Relaxed structures from a DFT study of Mn at the Σ11 (113)[1-10] symmetric tilt grain boundary in bcc Mo

They can include metastable forms and reference structures, such as a clean host or a free molecule. Learned potentials proposed many of the starting structures, and made any amorphous part.

A periodic cell (MnMo167, net moment 1.8 μB), relaxed in r2SCAN with the first 24 atoms held:
168
Lattice="6.6838 7.3892 0 -6.6838 7.3892 0 0 0 27.1508" pbc="T T T"
Mo -1.114 4.393 0.204
Mo 3.342 4.393 0.204
Mo -5.57 7.175 0.159
Mo -1.114 7.175 0.159
Mo 3.342 7.175 0.159
Mo 1.114 11.782 0.204
Mo -1.114 1.754 0.411
Mo -3.342 9.143 0.411
Mo 1.114 9.143 0.411
Mo -3.342 6.43 1.465
Mo 1.114 6.43 1.465
Mo 5.57 6.43 1.465
Mo -3.342 3.718 1.669
Mo 1.114 3.717 1.669
Mo -1.114 11.107 1.669
Mo -5.57 8.432 25.178
Mo -1.114 8.432 25.178
Mo 3.342 8.432 25.178
Mo 1.114 3.627 25.896
Mo -1.114 11.016 25.896
Mo 3.342 11.016 25.896
Mo -3.342 6.364 26.037
Mo 1.114 6.364 26.037
Mo 5.57 6.364 26.037
Mo -5.57 8.522 2.291
Mo -1.114 8.522 2.291
Mo 3.342 8.523 2.29
Mo -1.115 5.725 2.757
Mo 3.341 5.725 2.758
Mo 1.113 13.115 2.757
Mo -1.115 3.085 3.094
Mo -3.343 10.473 3.095
Mo 1.113 10.474 3.094
Mo -3.342 7.803 3.665
Mo 1.114 7.803 3.662
Mo 5.571 7.803 3.663
Mo -3.342 5.061 4.157
Mo 1.113 5.06 4.156
Mo -1.115 12.449 4.156
Mo 1.115 2.421 4.582
Mo -1.114 9.81 4.582
Mo 3.343 9.811 4.579
Mo -5.569 7.106 5.086
Mo -1.113 7.106 5.086
Mo 3.342 7.106 5.083
Mo -1.114 4.423 5.561
Mo 3.342 4.421 5.561
Mo 1.115 11.812 5.561
Mo -1.113 1.757 6.008
Mo -3.342 9.144 6.012
Mo 1.115 9.146 6.008
Mo -3.34 6.452 6.501
Mo 1.115 6.451 6.495
Mo 5.573 6.451 6.495
Mo -3.34 3.765 6.987
Mo 1.115 3.76 6.984
Mo -1.113 11.149 6.984
Mo -5.568 8.466 7.463
Mo -1.114 8.466 7.463
Mo 3.343 8.469 7.457
Mo 3.344 5.767 7.945
Mo -1.116 5.769 7.953
Mo 1.119 13.158 7.953
Mo -1.112 3.103 8.402
Mo -3.339 10.487 8.411
Mo 1.117 10.492 8.402
Mo -3.34 7.812 8.877
Mo 1.112 7.816 8.86
Mo 5.576 7.816 8.86
Mo -3.341 5.102 9.386
Mo 1.114 5.097 9.371
Mo -1.111 12.486 9.371
Mo 1.117 2.471 9.826
Mo -1.111 9.86 9.827
Mo 3.344 9.866 9.815
Mo -5.559 7.103 10.28
Mo -1.121 7.103 10.28
Mo 3.344 7.107 10.26
Mo -1.113 4.444 10.905
Mo 3.345 4.436 10.901
Mo 1.12 11.834 10.904
Mo -1.113 1.797 11.193
Mo -3.339 9.17 11.224
Mo 1.119 9.186 11.193
Mo 1.123 6.374 11.605
Mo 5.566 6.374 11.604
Mo -3.339 6.4 11.704
Mo -3.339 3.802 12.327
Mo 1.113 3.796 12.334
Mo -1.107 11.185 12.334
Mo -5.556 8.442 12.479
Mo -1.122 8.441 12.479
Mo 3.345 8.444 12.462
Mo 1.118 7.644 13.729
Mo 5.574 7.644 13.729
Mn -3.339 7.722 13.726
Mo -1.117 3.026 13.78
Mo -3.339 10.419 13.78
Mo 1.121 10.415 13.78
Mo -1.191 5.71 14.03
Mo 3.344 5.654 14.005
Mo 1.196 13.099 14.027
Mo -5.549 8.356 15.021
Mo -1.126 8.356 15.02
Mo 3.346 8.366 15.038
Mo 1.114 3.686 15.237
Mo -1.108 11.075 15.237
Mo 3.344 11.071 15.245
Mo -3.34 6.289 15.751
Mo 1.114 6.271 15.846
Mo 5.576 6.271 15.846
Mo -1.112 1.681 16.329
Mo -3.339 9.057 16.296
Mo 1.118 9.069 16.329
Mo -1.116 4.326 16.655
Mo 3.345 4.321 16.661
Mo 1.122 11.716 16.655
Mo -5.558 6.991 17.214
Mo -1.121 6.991 17.214
Mo 3.344 6.991 17.227
Mo 1.116 2.346 17.709
Mo -1.109 9.735 17.709
Mo 3.345 9.736 17.721
Mo -3.341 4.987 18.137
Mo 1.114 4.987 18.141
Mo -1.111 12.376 18.142
Mo -3.34 7.688 18.627
Mo 1.112 7.69 18.641
Mo 5.576 7.69 18.641
Mo -1.111 2.987 19.123
Mo -3.34 10.375 19.112
Mo 1.115 10.377 19.123
Mo -1.115 5.655 19.562
Mo 3.344 5.655 19.567
Mo 1.118 13.045 19.563
Mo -5.567 8.349 20.053
Mo -1.115 8.348 20.053
Mo 3.343 8.35 20.058
Mo 1.116 3.651 20.539
Mo -1.113 11.04 20.539
Mo 3.343 11.043 20.541
Mo -3.341 6.335 21.014
Mo 1.113 6.334 21.018
Mo 5.572 6.334 21.017
Mo -1.112 1.646 21.505
Mo -3.34 9.034 21.502
Mo 1.115 9.035 21.504
Mo -1.114 4.313 21.963
Mo 3.342 4.312 21.961
Mo 1.114 11.702 21.962
Mo -5.569 6.988 22.419
Mo -1.113 6.988 22.419
Mo 3.343 6.988 22.422
Mo 1.116 2.316 22.934
Mo -1.113 9.706 22.934
Mo 3.343 9.707 22.936
Mo -3.342 4.944 23.378
Mo 1.113 4.942 23.378
Mo -1.114 12.332 23.379
Mo -3.342 7.697 23.826
Mo 1.114 7.698 23.828
Mo 5.571 7.698 23.828
Mo -1.114 2.978 24.466
Mo -3.342 10.367 24.465
Mo 1.113 10.367 24.466
Mo -1.113 5.624 24.763
Mo 3.343 5.624 24.763
Mo 1.115 13.013 24.763

A periodic cell (MnMo167, net moment 2.5 μB), relaxed in r2SCAN with the first 24 atoms held:
168
Lattice="6.6838 7.3892 0 -6.6838 7.3892 0 0 0 27.1508" pbc="T T T"
Mo -1.114 4.393 0.204
Mo 3.342 4.393 0.204
Mo -5.57 7.175 0.159
Mo -1.114 7.175 0.159
Mo 3.342 7.175 0.159
Mo 1.114 11.782 0.204
Mo -1.114 1.754 0.411
Mo -3.342 9.143 0.411
Mo 1.114 9.143 0.411
Mo -3.342 6.43 1.465
Mo 1.114 6.43 1.465
Mo 5.57 6.43 1.465
Mo -3.342 3.718 1.669
Mo 1.114 3.717 1.669
Mo -1.114 11.107 1.669
Mo -5.57 8.432 25.178
Mo -1.114 8.432 25.178
Mo 3.342 8.432 25.178
Mo 1.114 3.627 25.896
Mo -1.114 11.016 25.896
Mo 3.342 11.016 25.896
Mo -3.342 6.364 26.037
Mo 1.114 6.364 26.037
Mo 5.57 6.364 26.037
Mo -5.57 8.521 2.29
Mo -1.114 8.521 2.289
Mo 3.342 8.521 2.289
Mo -1.115 5.723 2.756
Mo 3.341 5.724 2.756
Mo 1.113 13.113 2.757
Mo -1.115 3.082 3.092
Mo -3.343 10.471 3.092
Mo 1.113 10.472 3.092
Mo -3.342 7.8 3.663
Mo 1.114 7.801 3.662
Mo 5.57 7.8 3.663
Mo -3.342 5.057 4.154
Mo 1.113 5.056 4.154
Mo -1.115 12.446 4.154
Mo 1.115 2.417 4.58
Mo -1.113 9.808 4.579
Mo 3.343 9.808 4.579
Mo -5.569 7.103 5.084
Mo -1.114 7.102 5.082
Mo 3.343 7.102 5.082
Mo -1.113 4.417 5.558
Mo 3.342 4.417 5.559
Mo 1.114 11.808 5.558
Mo -1.112 1.751 6.007
Mo -3.342 9.14 6.007
Mo 1.115 9.142 6.005
Mo -3.341 6.446 6.495
Mo 1.116 6.446 6.493
Mo 5.573 6.446 6.495
Mo -3.34 3.756 6.98
Mo 1.116 3.754 6.981
Mo -1.113 11.145 6.98
Mo -5.568 8.459 7.462
Mo -1.114 8.461 7.455
Mo 3.345 8.461 7.455
Mo -1.112 5.761 7.944
Mo 3.345 5.761 7.944
Mo 1.116 13.151 7.947
Mo -1.11 3.094 8.402
Mo -3.339 10.483 8.402
Mo 1.117 10.485 8.398
Mo -3.343 7.807 8.864
Mo 1.116 7.811 8.856
Mo 5.576 7.807 8.864
Mo -3.342 5.092 9.374
Mo 1.116 5.092 9.369
Mo -1.11 12.481 9.374
Mo 1.117 2.462 9.825
Mo -1.113 9.852 9.815
Mo 3.348 9.852 9.815
Mo -5.567 7.1 10.287
Mo -1.114 7.1 10.262
Mo 3.348 7.101 10.262
Mo -1.109 4.432 10.898
Mo 3.344 4.432 10.898
Mo 1.118 11.82 10.895
Mo -1.098 1.784 11.205
Mo -3.35 9.174 11.205
Mo 1.117 9.176 11.194
Mo -3.34 6.369 11.63
Mo 1.117 6.369 11.607
Mo 5.574 6.369 11.63
Mo -3.337 3.784 12.322
Mo 1.117 3.801 12.323
Mo -1.112 11.173 12.322
Mo -5.567 8.446 12.519
Mo -1.121 8.433 12.465
Mo 3.356 8.435 12.465
Mo 1.119 7.638 13.732
Mo -1.108 3.028 13.789
Mo -3.361 7.646 13.751
Mo 5.598 7.645 13.751
Mo -3.343 10.416 13.789
Mo 1.117 10.421 13.769
Mo 1.117 13.077 13.9
Mo -1.13 5.667 13.963
Mo 3.362 5.667 13.957
Mo -1.102 8.383 15.039
Mo 3.34 8.383 15.04
Mn -5.565 8.394 15.089
Mo -3.343 3.704 15.239
Mo 1.119 3.711 15.24
Mo -1.106 11.094 15.238
Mo 1.117 6.274 15.845
Mo -3.357 6.294 15.858
Mo 5.59 6.294 15.859
Mo -1.121 1.69 16.319
Mo -3.327 9.079 16.319
Mo 1.117 9.084 16.332
Mo -1.113 4.333 16.656
Mo 3.348 4.333 16.657
Mo 1.117 11.721 16.657
Mo -5.567 6.998 17.247
Mo -1.109 6.998 17.225
Mo 3.343 6.998 17.226
Mo 1.118 2.338 17.672
Mo -1.109 9.747 17.723
Mo 3.344 9.747 17.723
Mo -3.334 4.996 18.142
Mo 1.116 4.997 18.144
Mo -1.118 12.385 18.142
Mo -3.343 7.703 18.645
Mo 1.116 7.696 18.644
Mo 5.575 7.703 18.645
Mo -1.109 2.995 19.121
Mo -3.342 10.385 19.12
Mo 1.117 10.389 19.128
Mo -1.112 5.66 19.568
Mo 3.345 5.661 19.568
Mo 1.116 13.054 19.563
Mo -5.568 8.361 20.062
Mo -1.113 8.355 20.055
Mo 3.345 8.355 20.055
Mo 1.116 3.652 20.53
Mo -1.111 11.048 20.544
Mo 3.343 11.049 20.544
Mo -3.342 6.341 21.017
Mo 1.115 6.341 21.022
Mo 5.572 6.341 21.017
Mo -1.112 1.652 21.508
Mo -3.34 9.042 21.508
Mo 1.116 9.039 21.508
Mo -1.113 4.317 21.963
Mo 3.342 4.317 21.963
Mo 1.115 11.707 21.97
Mo -5.569 6.992 22.417
Mo -1.113 6.991 22.422
Mo 3.343 6.991 22.422
Mo 1.115 2.322 22.937
Mo -1.114 9.708 22.935
Mo 3.344 9.708 22.936
Mo -3.342 4.945 23.381
Mo 1.114 4.944 23.378
Mo -1.114 12.334 23.381
Mo -3.342 7.7 23.828
Mo 1.114 7.701 23.83
Mo 5.571 7.7 23.828
Mo -1.115 2.98 24.468
Mo -3.342 10.369 24.469
Mo 1.114 10.369 24.465
Mo -1.113 5.626 24.764
Mo 3.342 5.625 24.764
Mo 1.115 13.015 24.768

A periodic cell (MnMo167, net moment 2.5 μB), relaxed in r2SCAN with the first 24 atoms held:
168
Lattice="6.6838 7.3892 0 -6.6838 7.3892 0 0 0 27.1508" pbc="T T T"
Mo -1.114 4.393 0.204
Mo 3.342 4.393 0.204
Mo -5.57 7.175 0.159
Mo -1.114 7.175 0.159
Mo 3.342 7.175 0.159
Mo 1.114 11.782 0.204
Mo -1.114 1.754 0.411
Mo -3.342 9.143 0.411
Mo 1.114 9.143 0.411
Mo -3.342 6.43 1.465
Mo 1.114 6.43 1.465
Mo 5.57 6.43 1.465
Mo -3.342 3.718 1.669
Mo 1.114 3.717 1.669
Mo -1.114 11.107 1.669
Mo -5.57 8.432 25.178
Mo -1.114 8.432 25.178
Mo 3.342 8.432 25.178
Mo 1.114 3.627 25.896
Mo -1.114 11.016 25.896
Mo 3.342 11.016 25.896
Mo -3.342 6.364 26.037
Mo 1.114 6.364 26.037
Mo 5.57 6.364 26.037
Mo -5.57 8.518 2.293
Mo -1.114 8.519 2.291
Mo 3.342 8.519 2.29
Mo -1.114 5.721 2.756
Mo 3.341 5.72 2.756
Mo 1.113 13.111 2.752
Mo -1.115 3.078 3.092
Mo -3.343 10.468 3.092
Mo 1.113 10.468 3.094
Mo -3.342 7.795 3.665
Mo 1.115 7.796 3.662
Mo 5.571 7.795 3.665
Mo 1.114 5.049 4.155
Mo -3.342 5.052 4.153
Mo -1.114 12.441 4.153
Mo 1.115 2.413 4.579
Mo -1.114 9.801 4.579
Mo 3.345 9.801 4.578
Mo -5.569 7.095 5.089
Mo -1.113 7.095 5.082
Mo 3.343 7.095 5.082
Mo -1.113 4.41 5.559
Mo 3.342 4.41 5.559
Mo 1.115 11.801 5.552
Mo -1.113 1.743 6.009
Mo -3.341 9.133 6.008
Mo 1.115 9.132 6.007
Mo -3.341 6.437 6.497
Mo 1.117 6.439 6.491
Mo 5.574 6.437 6.497
Mo -3.341 3.748 6.979
Mo 1.116 3.74 6.991
Mo -1.111 11.137 6.979
Mo -5.568 8.453 7.456
Mo -1.115 8.45 7.456
Mo 3.347 8.45 7.456
Mo -1.112 5.75 7.943
Mo 3.345 5.75 7.943
Mo 1.117 13.145 7.957
Mo -1.108 3.082 8.402
Mo -3.341 10.472 8.402
Mo 1.117 10.477 8.394
Mo -3.345 7.797 8.864
Mo 1.117 7.792 8.858
Mo 5.579 7.797 8.865
Mo -3.334 5.078 9.374
Mo 1.117 5.08 9.366
Mo -1.117 12.468 9.374
Mo -1.11 9.839 9.807
Mo 3.345 9.838 9.807
Mo 1.118 2.43 9.86
Mo -5.567 7.081 10.267
Mo -1.109 7.082 10.263
Mo 3.344 7.082 10.263
Mo -1.111 4.418 10.891
Mo 3.348 4.419 10.89
Mo 1.118 11.805 10.893
Mo -1.118 1.767 11.201
Mo -3.33 9.155 11.2
Mo 1.118 9.163 11.189
Mo -3.347 6.36 11.617
Mo 1.118 6.351 11.619
Mo 5.583 6.36 11.618
Mo -3.335 3.772 12.31
Mo 1.118 3.805 12.311
Mo -1.114 11.161 12.31
Mn -5.565 8.483 12.445
Mo -1.103 8.43 12.462
Mo 3.339 8.429 12.462
Mo -3.353 7.63 13.734
Mo 1.12 7.634 13.742
Mo 5.592 7.631 13.735
Mo -1.104 3.017 13.759
Mo -3.345 10.405 13.757
Mo 1.117 10.414 13.769
Mo 1.116 13.066 13.83
Mo -1.117 5.661 13.96
Mo 3.35 5.662 13.961
Mo -5.564 8.379 14.993
Mo -1.117 8.378 15.037
Mo 3.357 8.378 15.037
Mo -3.342 3.706 15.224
Mo 1.118 3.706 15.232
Mo -1.106 11.095 15.224
Mo -3.339 6.287 15.85
Mo 5.574 6.288 15.85
Mo 1.118 6.288 15.861
Mo -1.101 1.696 16.315
Mo -3.346 9.084 16.314
Mo 1.118 9.085 16.327
Mo 3.345 4.336 16.65
Mo 1.118 11.73 16.647
Mo -1.11 4.336 16.651
Mo -5.566 7.009 17.212
Mo -1.113 7.005 17.228
Mo 3.349 7.005 17.229
Mo 1.119 2.358 17.706
Mo -1.11 9.751 17.714
Mo 3.347 9.751 17.714
Mo -3.342 4.999 18.141
Mo 1.116 4.999 18.142
Mo -1.109 12.388 18.141
Mo -3.34 7.704 18.644
Mo 1.117 7.707 18.65
Mo 5.574 7.704 18.645
Mo -1.11 2.998 19.12
Mo -3.34 10.387 19.12
Mo 1.117 10.388 19.125
Mo -1.112 5.663 19.567
Mo 3.345 5.663 19.567
Mo 1.116 13.053 19.568
Mo -5.568 8.357 20.053
Mo -1.113 8.359 20.056
Mo 3.345 8.359 20.056
Mo 1.116 3.658 20.54
Mo -1.112 11.049 20.541
Mo 3.344 11.049 20.541
Mo -3.341 6.342 21.019
Mo 1.115 6.343 21.02
Mo 5.572 6.342 21.019
Mo -1.111 1.653 21.507
Mo -3.34 9.043 21.507
Mo 1.116 9.044 21.509
Mo -1.113 4.319 21.963
Mo 3.343 4.319 21.963
Mo 1.115 11.709 21.963
Mo -5.569 6.994 22.42
Mo -1.113 6.994 22.421
Mo 3.344 6.993 22.421
Mo 1.115 2.321 22.934
Mo -1.112 9.711 22.934
Mo 3.343 9.711 22.935
Mo -3.342 4.947 23.38
Mo 1.114 4.946 23.38
Mo -1.114 12.336 23.38
Mo -3.342 7.702 23.828
Mo 1.115 7.702 23.829
Mo 5.57 7.702 23.828
Mo -1.114 2.981 24.468
Mo -3.342 10.37 24.468
Mo 1.114 10.371 24.469
Mo -1.113 5.626 24.764
Mo 3.343 5.626 24.764
Mo 1.115 13.016 24.763

A periodic cell (MnMo167, net moment 2.6 μB), relaxed in r2SCAN with the first 24 atoms held:
168
Lattice="6.6838 7.3892 0 -6.6838 7.3892 0 0 0 27.1508" pbc="T T T"
Mo -1.114 4.393 0.204
Mo 3.342 4.393 0.204
Mo -5.57 7.175 0.159
Mo -1.114 7.175 0.159
Mo 3.342 7.175 0.159
Mo 1.114 11.782 0.204
Mo -1.114 1.754 0.411
Mo -3.342 9.143 0.411
Mo 1.114 9.143 0.411
Mo -3.342 6.43 1.465
Mo 1.114 6.43 1.465
Mo 5.57 6.43 1.465
Mo -3.342 3.718 1.669
Mo 1.114 3.717 1.669
Mo -1.114 11.107 1.669
Mo -5.57 8.432 25.178
Mo -1.114 8.432 25.178
Mo 3.342 8.432 25.178
Mo 1.114 3.627 25.896
Mo -1.114 11.016 25.896
Mo 3.342 11.016 25.896
Mo -3.342 6.364 26.037
Mo 1.114 6.364 26.037
Mo 5.57 6.364 26.037
Mo -5.57 8.521 2.289
Mo -1.114 8.522 2.288
Mo 3.342 8.522 2.288
Mo -1.114 5.723 2.755
Mo 3.341 5.723 2.755
Mo 1.113 13.113 2.755
Mo -1.115 3.082 3.093
Mo -3.343 10.471 3.093
Mo 1.113 10.471 3.094
Mo -3.342 7.8 3.661
Mo 1.114 7.801 3.66
Mo 5.57 7.8 3.661
Mo -3.343 5.058 4.152
Mo 1.113 5.059 4.154
Mo -1.114 12.447 4.152
Mo 1.115 2.42 4.572
Mo -1.112 9.808 4.577
Mo 3.342 9.808 4.577
Mo -5.569 7.102 5.08
Mo -1.114 7.104 5.08
Mo 3.343 7.104 5.08
Mo -1.112 4.418 5.557
Mo 3.341 4.418 5.557
Mo 1.115 11.809 5.555
Mo -1.113 1.752 6.008
Mo -3.342 9.141 6.008
Mo 1.114 9.138 6.012
Mo -3.338 6.446 6.492
Mo 1.116 6.45 6.488
Mo 5.569 6.446 6.492
Mo -3.342 3.757 6.976
Mo 1.115 3.756 6.976
Mo -1.112 11.146 6.976
Mo -5.569 8.466 7.446
Mo -1.111 8.464 7.45
Mo 3.342 8.464 7.45
Mo -1.11 5.762 7.941
Mo 3.342 5.762 7.941
Mo 1.116 13.151 7.945
Mo -1.114 3.094 8.399
Mo -3.337 10.484 8.399
Mo 1.117 10.486 8.398
Mo -3.333 7.808 8.858
Mo 1.116 7.797 8.875
Mo 5.566 7.807 8.858
Mo 1.115 5.078 9.347
Mo -3.34 5.087 9.368
Mo -1.112 12.476 9.368
Mo 1.117 2.462 9.807
Mo -1.113 9.861 9.812
Mo 3.347 9.86 9.812
Mo -1.111 7.096 10.247
Mo 3.344 7.095 10.246
Mo -5.567 7.105 10.252
Mo -1.078 4.45 10.907
Mo 3.313 4.45 10.906
Mo 1.118 11.823 10.9
Mo -1.119 1.788 11.192
Mo -3.33 9.178 11.192
Mo 1.118 9.163 11.191
Mn 1.116 6.345 11.605
Mo -3.334 6.362 11.607
Mo 5.569 6.362 11.607
Mo -3.342 3.781 12.319
Mo 1.117 3.751 12.328
Mo -1.108 11.172 12.319
Mo -1.107 8.418 12.444
Mo 3.341 8.418 12.444
Mo -5.567 8.444 12.46
Mo -3.337 7.632 13.732
Mo 1.12 7.607 13.723
Mo 5.575 7.631 13.732
Mo -1.114 3.015 13.776
Mo -3.336 10.405 13.777
Mo 1.117 10.395 13.774
Mo -1.136 5.646 13.987
Mo 3.37 5.646 13.991
Mo 1.117 13.036 13.968
Mo -5.564 8.367 15.039
Mo -1.095 8.367 15.028
Mo 3.335 8.367 15.027
Mo 1.118 3.691 15.238
Mo -1.107 11.08 15.239
Mo 3.343 11.081 15.239
Mo 1.118 6.278 15.844
Mo -3.336 6.279 15.854
Mo 5.572 6.279 15.855
Mo -1.113 1.686 16.326
Mo -3.335 9.075 16.326
Mo 1.119 9.073 16.326
Mo -1.108 4.329 16.66
Mo 3.345 4.329 16.66
Mo 1.118 11.719 16.657
Mo -5.566 6.999 17.232
Mo -1.109 6.999 17.229
Mo 3.344 6.999 17.229
Mo 1.119 2.352 17.721
Mo -1.109 9.741 17.719
Mo 3.346 9.741 17.718
Mo -3.339 4.993 18.146
Mo 1.116 4.993 18.142
Mo -1.112 12.381 18.146
Mo -3.339 7.697 18.649
Mo 1.117 7.696 18.648
Mo 5.573 7.697 18.649
Mo -1.111 2.993 19.126
Mo -3.339 10.382 19.126
Mo 1.117 10.382 19.125
Mo -1.112 5.658 19.572
Mo 3.345 5.658 19.572
Mo 1.116 13.046 19.572
Mo -5.568 8.354 20.06
Mo -1.111 8.353 20.059
Mo 3.344 8.353 20.059
Mo 1.116 3.655 20.546
Mo -1.112 11.043 20.545
Mo 3.345 11.043 20.545
Mo -3.34 6.338 21.023
Mo 1.116 6.338 21.022
Mo 5.571 6.338 21.023
Mo -1.112 1.65 21.51
Mo -3.339 9.039 21.51
Mo 1.117 9.039 21.51
Mo -1.113 4.316 21.966
Mo 3.343 4.315 21.966
Mo 1.115 11.705 21.966
Mo -5.568 6.99 22.424
Mo -1.112 6.99 22.424
Mo 3.344 6.99 22.424
Mo 1.116 2.319 22.937
Mo -1.112 9.708 22.937
Mo 3.343 9.708 22.937
Mo -3.342 4.944 23.382
Mo 1.114 4.945 23.382
Mo -1.114 12.334 23.382
Mo -3.341 7.7 23.83
Mo 1.114 7.7 23.83
Mo 5.571 7.7 23.83
Mo -1.114 2.979 24.47
Mo -3.342 10.368 24.47
Mo 1.114 10.368 24.47
Mo -1.113 5.625 24.765
Mo 3.343 5.625 24.765
Mo 1.115 13.014 24.764

A periodic cell (MnMo167, net moment 2.7 μB), relaxed in r2SCAN with the first 24 atoms held:
168
Lattice="6.6838 7.3892 0 -6.6838 7.3892 0 0 0 27.1508" pbc="T T T"
Mo -1.114 4.393 0.204
Mo 3.342 4.393 0.204
Mo -5.57 7.175 0.159
Mo -1.114 7.175 0.159
Mo 3.342 7.175 0.159
Mo 1.114 11.782 0.204
Mo -1.114 1.754 0.411
Mo -3.342 9.143 0.411
Mo 1.114 9.143 0.411
Mo -3.342 6.43 1.465
Mo 1.114 6.43 1.465
Mo 5.57 6.43 1.465
Mo -3.342 3.718 1.669
Mo 1.114 3.717 1.669
Mo -1.114 11.107 1.669
Mo -5.57 8.432 25.178
Mo -1.114 8.432 25.178
Mo 3.342 8.432 25.178
Mo 1.114 3.627 25.896
Mo -1.114 11.016 25.896
Mo 3.342 11.016 25.896
Mo -3.342 6.364 26.037
Mo 1.114 6.364 26.037
Mo 5.57 6.364 26.037
Mo -5.57 8.52 2.288
Mo -1.114 8.521 2.288
Mo 3.342 8.521 2.288
Mo -1.115 5.723 2.755
Mo 3.341 5.722 2.754
Mo 1.113 13.112 2.755
Mo -1.115 3.081 3.09
Mo -3.343 10.47 3.091
Mo 1.113 10.47 3.09
Mo -3.341 7.799 3.661
Mo 1.115 7.799 3.661
Mo 5.57 7.799 3.66
Mo -3.342 5.054 4.151
Mo 1.113 5.055 4.151
Mo -1.115 12.444 4.151
Mo 1.115 2.416 4.576
Mo -1.113 9.805 4.577
Mo 3.343 9.805 4.577
Mo -5.569 7.099 5.079
Mo -1.114 7.1 5.08
Mo 3.342 7.1 5.08
Mo -1.114 4.415 5.555
Mo 3.342 4.415 5.555
Mo 1.114 11.804 5.556
Mo -1.114 1.748 6.003
Mo -3.341 9.138 6.003
Mo 1.115 9.138 6.002
Mo -3.34 6.443 6.489
Mo 1.116 6.442 6.49
Mo 5.571 6.443 6.489
Mo -3.34 3.75 6.976
Mo 1.115 3.751 6.975
Mo -1.113 11.14 6.976
Mo -5.568 8.458 7.451
Mo -1.112 8.457 7.452
Mo 3.343 8.457 7.453
Mo -1.113 5.755 7.941
Mo 3.344 5.755 7.941
Mo 1.116 13.144 7.94
Mo -1.111 3.091 8.396
Mo -3.339 10.48 8.396
Mo 1.117 10.479 8.399
Mo -3.339 7.803 8.853
Mo 1.116 7.803 8.854
Mo 5.571 7.803 8.853
Mo -3.339 5.085 9.366
Mo 1.116 5.085 9.369
Mo -1.113 12.474 9.366
Mo 1.117 2.457 9.813
Mo -1.111 9.85 9.814
Mo 3.345 9.849 9.814
Mo -5.567 7.092 10.254
Mo -1.111 7.093 10.259
Mo 3.344 7.093 10.259
Mo -1.109 4.425 10.9
Mo 3.344 4.425 10.9
Mo 1.118 11.814 10.901
Mo -1.114 1.777 11.193
Mo -3.336 9.166 11.193
Mo 1.117 9.161 11.197
Mo -3.336 6.359 11.608
Mo 1.117 6.358 11.62
Mo 5.57 6.359 11.607
Mo -3.344 3.776 12.323
Mo 1.117 3.774 12.326
Mo -1.106 11.165 12.323
Mo -5.567 8.416 12.46
Mo -1.095 8.425 12.47
Mo 3.33 8.424 12.47
Mo -3.33 7.621 13.737
Mo 5.566 7.621 13.736
Mo -1.116 3.006 13.777
Mo 1.119 7.564 13.757
Mo -3.335 10.396 13.777
Mo 1.117 10.392 13.781
Mo -1.119 5.649 13.961
Mo 3.35 5.649 13.961
Mo 1.116 13.031 14.019
Mo -5.565 8.382 15.036
Mo -1.1 8.352 15.052
Mo 3.337 8.352 15.053
Mo -3.336 3.688 15.24
Mo 1.117 3.676 15.232
Mo -1.114 11.077 15.24
Mo -3.337 6.279 15.866
Mn 1.116 6.259 15.903
Mo 5.571 6.279 15.866
Mo -1.115 1.693 16.325
Mo -3.334 9.083 16.325
Mo 1.117 9.073 16.325
Mo -1.077 4.359 16.641
Mo 3.311 4.359 16.641
Mo 1.117 11.724 16.657
Mo -5.567 7.008 17.236
Mo -1.115 7.004 17.243
Mo 3.348 7.004 17.243
Mo 1.117 2.357 17.722
Mo -1.115 9.755 17.718
Mo 3.351 9.755 17.718
Mo -3.34 4.993 18.146
Mo -1.112 12.382 18.145
Mo 1.115 4.982 18.177
Mo -3.338 7.704 18.65
Mo 1.116 7.691 18.63
Mo 5.57 7.703 18.65
Mo -1.115 2.994 19.124
Mo -3.337 10.384 19.124
Mo 1.116 10.387 19.123
Mo -1.112 5.664 19.573
Mo 3.343 5.664 19.572
Mo 1.116 13.051 19.569
Mo -5.569 8.361 20.067
Mo -1.111 8.36 20.063
Mo 3.342 8.36 20.063
Mo 1.115 3.658 20.549
Mo -1.111 11.049 20.546
Mo 3.343 11.049 20.546
Mo -3.339 6.342 21.021
Mo 1.115 6.345 21.027
Mo 5.569 6.342 21.02
Mo -1.112 1.654 21.507
Mo -3.34 9.042 21.507
Mo 1.116 9.04 21.503
Mo -1.112 4.319 21.965
Mo 3.341 4.319 21.965
Mo 1.115 11.709 21.966
Mo -5.569 6.992 22.424
Mo -1.113 6.994 22.424
Mo 3.344 6.995 22.423
Mo 1.115 2.323 22.941
Mo -1.113 9.711 22.938
Mo 3.343 9.711 22.938
Mo -3.343 4.947 23.382
Mo 1.114 4.949 23.38
Mo -1.114 12.336 23.381
Mo -3.342 7.702 23.831
Mo 1.114 7.703 23.831
Mo 5.57 7.702 23.831
Mo -1.115 2.981 24.467
Mo -3.342 10.37 24.467
Mo 1.113 10.37 24.468
Mo -1.113 5.626 24.765
Mo 3.343 5.626 24.765
Mo 1.115 13.015 24.765
